Relaxed surfaces of Nb6Ge2Si5Ga5 (Pmma)

Miller indices refer to the conventional cell with roughly a = 3.6 Å, b = 3.6 Å, c = 42.5 Å. A slab's termination, or an adsorbate's site, needn't be the most stable one. Unless it was free, the lattice is the bulk crystal's, which may come from another functional.

A (001) slab (10 Ga, 4 Ge, 12 Nb and 10 Si atoms), relaxed in RPBE:
36
Lattice="3.6606 0 0 0 3.6896 0 0 0 55.9328" pbc="T T F"
Ge 1.83 0.922 7.344
Nb 0 2.767 8.08
Ge 0 0.922 10.173
Ga 1.83 2.767 10.169
Nb 1.83 0.922 12.346
Si 0 2.767 12.941
Si 0 0.922 14.599
Nb 1.83 2.767 15.088
Ga 1.83 0.922 17.308
Ga 0 2.767 17.29
Nb 0 0.922 19.481
Si 1.83 2.767 20.029
Si 1.83 0.922 21.686
Nb 0 2.767 22.213
Ga 0 0.922 24.417
Ga 1.83 2.767 24.402
Nb 1.83 0.922 26.602
Si 0 2.767 27.137
Si 0 0.922 28.796
Nb 1.83 2.767 29.331
Ga 1.83 0.922 31.531
Ga 0 2.767 31.516
Nb 0 0.922 33.72
Si 1.83 2.767 34.246
Si 1.83 0.922 35.904
Nb 0 2.767 36.452
Ga 0 0.922 38.643
Ga 1.83 2.767 38.625
Nb 1.83 0.922 40.845
Si 0 2.767 41.334
Si 0 0.922 42.992
Nb 1.83 2.767 43.587
Ga 1.83 0.922 45.764
Ge 0 2.767 45.76
Nb 0 0.922 47.853
Ge 1.83 2.767 48.589

A (001) slab with O added as an adsorbate (40 Ga, 16 Ge, 48 Nb, 1 O and 40 Si atoms), relaxed in RPBE with the first 72 atoms held:
145
Lattice="0 7.3791 0 -7.3211 -3.6896 0 0 0 55.9328" pbc="T T F"
Ge -5.491 -2.767 6.094
Ge -5.491 0.922 6.094
Ge -1.83 0.922 6.094
Ge -1.83 4.612 6.094
Nb -3.661 -0.922 6.83
Nb -3.661 2.767 6.83
Nb 0 2.767 6.83
Nb 0 6.457 6.83
Ga -5.491 -0.922 8.919
Ga -1.83 -0.922 8.919
Ge -3.661 0.922 8.923
Ge 0 0.922 8.923
Ga -5.491 2.767 8.919
Ga -1.83 2.767 8.919
Ge -3.661 4.612 8.923
Ge 0 4.612 8.923
Nb -5.491 -2.767 11.096
Nb -5.491 0.922 11.096
Nb -1.83 0.922 11.096
Nb -1.83 4.612 11.096
Si -3.661 -0.922 11.691
Si -3.661 2.767 11.691
Si 0 2.767 11.691
Si 0 6.457 11.691
Si -3.661 0.922 13.349
Si 0 0.922 13.349
Si -3.661 4.612 13.349
Si 0 4.612 13.349
Nb -5.491 -0.922 13.838
Nb -1.83 -0.922 13.838
Nb -5.491 2.767 13.838
Nb -1.83 2.767 13.838
Ga -3.661 -0.922 16.04
Ga -3.661 2.767 16.04
Ga 0 2.767 16.04
Ga 0 6.457 16.04
Ga -5.491 -2.767 16.058
Ga -5.491 0.922 16.058
Ga -1.83 0.922 16.058
Ga -1.83 4.612 16.058
Nb -3.661 0.922 18.231
Nb 0 0.922 18.231
Nb -3.661 4.612 18.231
Nb 0 4.612 18.231
Si -5.491 -0.922 18.779
Si -1.83 -0.922 18.779
Si -5.491 2.767 18.779
Si -1.83 2.767 18.779
Si -5.491 -2.767 20.436
Si -5.491 0.922 20.436
Si -1.83 0.922 20.436
Si -1.83 4.612 20.436
Nb -3.661 -0.922 20.963
Nb -3.661 2.767 20.963
Nb 0 2.767 20.963
Nb 0 6.457 20.963
Ga -5.491 -0.922 23.152
Ga -1.83 -0.922 23.152
Ga -3.661 0.922 23.167
Ga 0 0.922 23.167
Ga -5.491 2.767 23.152
Ga -1.83 2.767 23.152
Ga -3.661 4.612 23.167
Ga 0 4.612 23.167
Nb -5.491 -2.767 25.352
Nb -5.491 0.922 25.352
Nb -1.83 0.922 25.352
Nb -1.83 4.612 25.352
Si -3.661 -0.922 25.887
Si -3.661 2.767 25.887
Si 0 2.767 25.887
Si 0 6.457 25.887
Si -3.661 0.922 27.549
Si 0 0.922 27.549
Si -3.661 4.612 27.549
Si 0 4.612 27.549
Nb -5.491 -0.922 28.081
Nb -1.83 -0.922 28.081
Nb -5.491 2.767 28.081
Nb -1.83 2.767 28.081
Ga -5.491 -2.767 30.28
Ga -3.661 -0.922 30.271
Ga -5.491 0.922 30.28
Ga -1.831 0.922 30.28
Ga -3.661 2.767 30.271
Ga 0 2.767 30.27
Ga -1.831 4.612 30.28
Ga 0 6.457 30.27
Nb -3.661 0.922 32.47
Nb 0 0.922 32.47
Nb -3.66 4.612 32.47
Nb 0 4.612 32.471
Si -5.491 -0.922 33
Si -1.83 -0.922 33
Si -5.491 2.767 33
Si -1.83 2.767 33
Si -5.491 -2.767 34.66
Si -5.49 0.922 34.66
Si -1.831 0.922 34.66
Si -1.831 4.612 34.66
Nb -3.661 -0.922 35.202
Nb -3.661 2.767 35.202
Nb 0 2.767 35.202
Nb 0 6.457 35.202
Ga -5.491 -0.923 37.38
Ga -1.831 -0.922 37.38
Ga -3.662 0.922 37.398
Ga 0 0.922 37.398
Ga -5.491 2.768 37.38
Ga -1.831 2.767 37.38
Ga -3.659 4.612 37.398
Ga 0 4.612 37.396
Nb -5.49 -2.767 39.596
Nb -5.492 0.922 39.592
Nb -1.831 0.922 39.596
Nb -1.829 4.612 39.592
Si -3.661 -0.922 40.096
Si -3.661 2.767 40.096
Si 0 2.773 40.08
Si 0 6.451 40.08
Si 0 0.922 41.719
Si -3.655 0.922 41.753
Si -3.666 4.612 41.753
Si 0 4.612 41.75
Nb -5.5 -0.919 42.342
Nb -5.5 2.764 42.342
Nb -1.821 2.771 42.342
Nb -1.821 6.453 42.342
Ge -3.661 -0.922 44.488
Ga -5.481 0.922 44.497
Ge -3.661 2.767 44.488
Ge 0 2.783 44.509
Ga -1.84 4.612 44.497
Ge 0 6.441 44.509
Ga -5.564 -2.767 44.578
Ga -1.757 0.922 44.578
Nb -3.609 0.922 46.588
Nb -3.712 4.612 46.588
Nb 0 4.612 46.616
Ge -5.428 -0.845 47.339
Ge -5.428 2.689 47.339
Ge -1.893 2.845 47.339
Ge -1.893 6.379 47.339
Nb 0 0.922 47.544
O 0 0.922 49.259

A (001) slab with O added as an adsorbate (40 Ga, 16 Ge, 48 Nb, 1 O and 40 Si atoms), relaxed in RPBE with the first 72 atoms held:
145
Lattice="0 7.3791 0 -7.3211 -3.6896 0 0 0 55.9328" pbc="T T F"
Ge -5.491 -2.767 6.094
Ge -5.491 0.922 6.094
Ge -1.83 0.922 6.094
Ge -1.83 4.612 6.094
Nb -3.661 -0.922 6.83
Nb -3.661 2.767 6.83
Nb 0 2.767 6.83
Nb 0 6.457 6.83
Ga -5.491 -0.922 8.919
Ga -1.83 -0.922 8.919
Ge -3.661 0.922 8.923
Ge 0 0.922 8.923
Ga -5.491 2.767 8.919
Ga -1.83 2.767 8.919
Ge -3.661 4.612 8.923
Ge 0 4.612 8.923
Nb -5.491 -2.767 11.096
Nb -5.491 0.922 11.096
Nb -1.83 0.922 11.096
Nb -1.83 4.612 11.096
Si -3.661 -0.922 11.691
Si -3.661 2.767 11.691
Si 0 2.767 11.691
Si 0 6.457 11.691
Si -3.661 0.922 13.349
Si 0 0.922 13.349
Si -3.661 4.612 13.349
Si 0 4.612 13.349
Nb -5.491 -0.922 13.838
Nb -1.83 -0.922 13.838
Nb -5.491 2.767 13.838
Nb -1.83 2.767 13.838
Ga -3.661 -0.922 16.04
Ga -3.661 2.767 16.04
Ga 0 2.767 16.04
Ga 0 6.457 16.04
Ga -5.491 -2.767 16.058
Ga -5.491 0.922 16.058
Ga -1.83 0.922 16.058
Ga -1.83 4.612 16.058
Nb -3.661 0.922 18.231
Nb 0 0.922 18.231
Nb -3.661 4.612 18.231
Nb 0 4.612 18.231
Si -5.491 -0.922 18.779
Si -1.83 -0.922 18.779
Si -5.491 2.767 18.779
Si -1.83 2.767 18.779
Si -5.491 -2.767 20.436
Si -5.491 0.922 20.436
Si -1.83 0.922 20.436
Si -1.83 4.612 20.436
Nb -3.661 -0.922 20.963
Nb -3.661 2.767 20.963
Nb 0 2.767 20.963
Nb 0 6.457 20.963
Ga -5.491 -0.922 23.152
Ga -1.83 -0.922 23.152
Ga -3.661 0.922 23.167
Ga 0 0.922 23.167
Ga -5.491 2.767 23.152
Ga -1.83 2.767 23.152
Ga -3.661 4.612 23.167
Ga 0 4.612 23.167
Nb -5.491 -2.767 25.352
Nb -5.491 0.922 25.352
Nb -1.83 0.922 25.352
Nb -1.83 4.612 25.352
Si -3.661 -0.922 25.887
Si -3.661 2.767 25.887
Si 0 2.767 25.887
Si 0 6.457 25.887
Si -3.661 0.922 27.549
Si 0 0.922 27.549
Si -3.661 4.612 27.549
Si 0 4.612 27.549
Nb -5.491 -0.923 28.082
Nb -1.83 -0.923 28.082
Nb -5.491 2.767 28.082
Nb -1.83 2.767 28.082
Ga -3.661 -0.923 30.271
Ga -5.491 0.921 30.281
Ga -1.83 0.921 30.281
Ga -3.661 2.766 30.271
Ga 0 2.766 30.271
Ga -5.491 4.611 30.281
Ga -1.83 4.611 30.281
Ga 0 6.456 30.271
Nb -3.661 0.921 32.472
Nb 0 0.921 32.472
Nb -3.661 4.61 32.472
Nb 0 4.611 32.472
Si -5.491 -0.924 33.001
Si -5.491 2.766 33.001
Si -1.83 2.766 33
Si -1.83 6.455 33
Si -5.491 0.921 34.662
Si -1.83 0.92 34.661
Si -5.491 4.61 34.662
Si -1.83 4.61 34.661
Nb -3.661 -0.925 35.204
Nb -3.66 2.765 35.204
Nb 0 2.765 35.204
Nb 0 6.455 35.204
Ga -5.491 -0.925 37.382
Ga -3.661 0.919 37.398
Ga 0 0.92 37.4
Ga -5.491 2.764 37.384
Ga -1.831 2.764 37.382
Ga -3.661 4.61 37.4
Ga 0 4.609 37.398
Ga -1.83 6.454 37.382
Nb -5.491 0.917 39.597
Nb -1.832 0.92 39.597
Nb -5.491 4.611 39.6
Nb -1.829 4.609 39.597
Si -3.66 -0.924 40.091
Si -3.658 2.762 40.092
Si 0 2.765 40.091
Si -0.002 6.451 40.092
Si -0.003 0.918 41.742
Si -3.658 4.607 41.742
Si -3.658 0.916 41.752
Si -0.003 4.605 41.752
Nb -5.491 2.76 42.328
Nb -1.827 2.762 42.34
Nb -1.834 6.452 42.34
Nb -5.491 -0.926 42.35
Ga -1.794 0.917 44.52
Ge -3.659 2.75 44.494
Ga -5.491 4.581 44.474
Ga -1.866 4.606 44.52
Ge -0.002 6.44 44.494
Ge -7.303 -0.923 44.567
Ge -3.679 -0.923 44.567
Ga -5.491 0.926 44.569
Nb -7.179 -2.881 46.639
Nb -3.575 0.987 46.6
Nb -3.803 4.498 46.639
Nb -0.086 4.677 46.6
Ge -1.919 -0.927 47.241
Ge -1.741 2.762 47.241
Ge -5.491 2.561 47.459
O -5.491 -2.088 47.673
Ge -5.491 -0.184 48.187

A (001) slab (40 Ga, 16 Ge, 48 Nb and 40 Si atoms), relaxed in RPBE with the first 72 atoms held:
144
Lattice="0 7.3791 0 -7.3211 -3.6896 0 0 0 55.9328" pbc="T T F"
Ge -5.491 -2.767 6.094
Ge -5.491 0.922 6.094
Ge -1.83 0.922 6.094
Ge -1.83 4.612 6.094
Nb -3.661 -0.922 6.83
Nb -3.661 2.767 6.83
Nb 0 2.767 6.83
Nb 0 6.457 6.83
Ga -5.491 -0.922 8.919
Ga -1.83 -0.922 8.919
Ge -3.661 0.922 8.923
Ge 0 0.922 8.923
Ga -5.491 2.767 8.919
Ga -1.83 2.767 8.919
Ge -3.661 4.612 8.923
Ge 0 4.612 8.923
Nb -5.491 -2.767 11.096
Nb -5.491 0.922 11.096
Nb -1.83 0.922 11.096
Nb -1.83 4.612 11.096
Si -3.661 -0.922 11.691
Si -3.661 2.767 11.691
Si 0 2.767 11.691
Si 0 6.457 11.691
Si -3.661 0.922 13.349
Si 0 0.922 13.349
Si -3.661 4.612 13.349
Si 0 4.612 13.349
Nb -5.491 -0.922 13.838
Nb -1.83 -0.922 13.838
Nb -5.491 2.767 13.838
Nb -1.83 2.767 13.838
Ga -3.661 -0.922 16.04
Ga -3.661 2.767 16.04
Ga 0 2.767 16.04
Ga 0 6.457 16.04
Ga -5.491 -2.767 16.058
Ga -5.491 0.922 16.058
Ga -1.83 0.922 16.058
Ga -1.83 4.612 16.058
Nb -3.661 0.922 18.231
Nb 0 0.922 18.231
Nb -3.661 4.612 18.231
Nb 0 4.612 18.231
Si -5.491 -0.922 18.779
Si -1.83 -0.922 18.779
Si -5.491 2.767 18.779
Si -1.83 2.767 18.779
Si -5.491 -2.767 20.436
Si -5.491 0.922 20.436
Si -1.83 0.922 20.436
Si -1.83 4.612 20.436
Nb -3.661 -0.922 20.963
Nb -3.661 2.767 20.963
Nb 0 2.767 20.963
Nb 0 6.457 20.963
Ga -5.491 -0.922 23.152
Ga -1.83 -0.922 23.152
Ga -3.661 0.922 23.167
Ga 0 0.922 23.167
Ga -5.491 2.767 23.152
Ga -1.83 2.767 23.152
Ga -3.661 4.612 23.167
Ga 0 4.612 23.167
Nb -5.491 -2.767 25.352
Nb -5.491 0.922 25.352
Nb -1.83 0.922 25.352
Nb -1.83 4.612 25.352
Si -3.661 -0.922 25.887
Si -3.661 2.767 25.887
Si 0 2.767 25.887
Si 0 6.457 25.887
Si -3.661 0.922 27.551
Si 0 0.922 27.551
Si -3.661 4.612 27.551
Si 0 4.612 27.551
Nb -5.491 -0.922 28.084
Nb -1.83 -0.922 28.084
Nb -5.491 2.767 28.084
Nb -1.83 2.767 28.084
Ga -5.491 -2.767 30.285
Ga -3.661 -0.922 30.276
Ga -5.491 0.922 30.285
Ga -1.83 0.922 30.285
Ga -3.661 2.767 30.276
Ga 0 2.767 30.276
Ga -1.83 4.612 30.285
Ga 0 6.457 30.276
Nb -3.661 0.922 32.478
Nb 0 0.922 32.478
Nb -3.661 4.612 32.478
Nb 0 4.612 32.478
Si -5.491 -0.922 33.007
Si -1.83 -0.922 33.007
Si -5.491 2.767 33.007
Si -1.83 2.767 33.007
Si -5.491 -2.767 34.668
Si -5.491 0.922 34.668
Si -1.83 0.922 34.668
Si -1.83 4.612 34.668
Nb -3.661 -0.922 35.211
Nb -3.661 2.767 35.211
Nb 0 2.767 35.211
Nb 0 6.457 35.211
Ga -5.491 -0.922 37.391
Ga -1.83 -0.922 37.391
Ga -3.661 0.922 37.406
Ga 0 0.922 37.407
Ga -5.491 2.767 37.391
Ga -1.83 2.767 37.391
Ga -3.661 4.612 37.406
Ga 0 4.612 37.406
Nb -5.491 -2.767 39.607
Nb -5.49 0.922 39.607
Nb -1.831 0.922 39.607
Nb -1.831 4.612 39.607
Si -3.661 -0.922 40.1
Si -3.661 2.767 40.1
Si 0 2.767 40.101
Si 0 6.457 40.101
Si -3.66 0.922 41.756
Si 0 0.922 41.759
Si -3.661 4.612 41.756
Si 0 4.612 41.756
Nb -5.49 -0.922 42.349
Nb -1.831 -0.922 42.349
Nb -5.49 2.767 42.349
Nb -1.831 2.767 42.349
Ga -5.492 -2.767 44.529
Ge -3.661 -0.922 44.523
Ga -5.49 0.922 44.528
Ga -1.829 0.922 44.529
Ge -3.661 2.767 44.523
Ge 0 2.769 44.522
Ga -1.831 4.612 44.528
Ge 0 6.455 44.522
Nb -3.662 0.922 46.614
Nb 0 0.922 46.617
Nb -3.659 4.612 46.614
Nb 0 4.612 46.612
Ge -5.49 -0.921 47.352
Ge -5.49 2.766 47.352
Ge -1.831 2.768 47.352
Ge -1.831 6.456 47.352
